Relaxed point defects in Cu2HgSiTe2S2 (C2)

Each is one defect in a periodic cell, named by the atoms that it adds and removes. Nearby atoms may have rearranged, and its site needn't be the most stable one. Unless it was free, the lattice is the bulk crystal's, which may come from another functional.

One Si vacancy (Cu16Hg8S16Si7Te16), relaxed in r2SCAN:
63
Lattice="0 -11.6321 0 -9.755 5.816 -5.2307 5.1102 -5.816 -10.4183" pbc="T T T"
Hg -4.584 -8.86 -15.201
Cu -2.161 -11.673 -14.133
Cu -2.344 -5.846 -14.089
S -4.136 -4.495 -13.582
S -3.773 -10.32 -13.426
Si 0.273 -8.444 -12.995
S -1.514 -1.614 -12.551
S -1.473 -7.275 -12.507
Cu -3.228 -8.664 -12.075
Cu -3.474 -2.876 -12.073
Te -5.265 -1.093 -11.793
Te -5.111 -7.105 -11.168
Te 1.087 -9.904 -11.084
Te 1.099 -4.174 -11.114
Hg -1.058 -11.604 -10.549
Hg 4.808 -8.656 -10.439
Hg -6.898 -2.84 -10.419
Hg -1.032 -5.788 -10.309
Te -3.176 -4.088 -9.774
Te 3.022 -12.921 -9.69
Te -3.189 -9.99 -9.744
Te 3.175 -6.91 -9.065
Cu -4.893 -5.859 -8.902
Cu 1.384 -8.692 -8.785
Cu 1.138 -2.848 -8.783
Cu -4.893 0.184 -8.508
S -0.617 -1.459 -8.351
S -6.768 1.399 -8.428
S -0.575 -7.43 -8.307
S -6.654 -4.464 -8.34
Si -2.363 -2.628 -7.863
Si 3.833 -11.402 -7.814
Si -2.361 -8.55 -7.818
Si -8.46 -5.571 -7.835
S -4.156 -7.406 -7.356
S 1.683 -4.504 -7.432
S 2.047 -10.311 -7.276
S -4.191 -1.566 -7.318
Cu -5.971 -8.758 -6.873
Cu 0.254 -11.662 -6.769
Cu -5.976 -2.921 -6.778
Cu 0.071 -5.857 -6.725
Te -7.716 -7.098 -5.959
Te -1.498 -9.967 -5.898
Te -1.634 -4.13 -5.92
Te -7.753 -1.262 -5.944
Hg 2.494 -3.044 -5.657
Hg -3.6 -6.011 -5.22
Hg -3.6 -0.019 -5.22
Te 0.553 -12.894 -4.495
Te 0.516 -7.098 -4.481
Te -5.566 -4.13 -4.52
Te -5.702 1.665 -4.542
Cu -1.224 -2.921 -3.661
Cu -1.229 -8.758 -3.567
S -3.044 -7.406 -3.083
S -3.008 -1.566 -3.122
Si -4.839 -8.55 -2.622
Si 1.26 -5.571 -2.605
S -0.546 -4.464 -2.1
S -0.432 -10.233 -2.012
Cu -2.307 0.184 -1.932
Cu -2.307 -5.859 -1.537
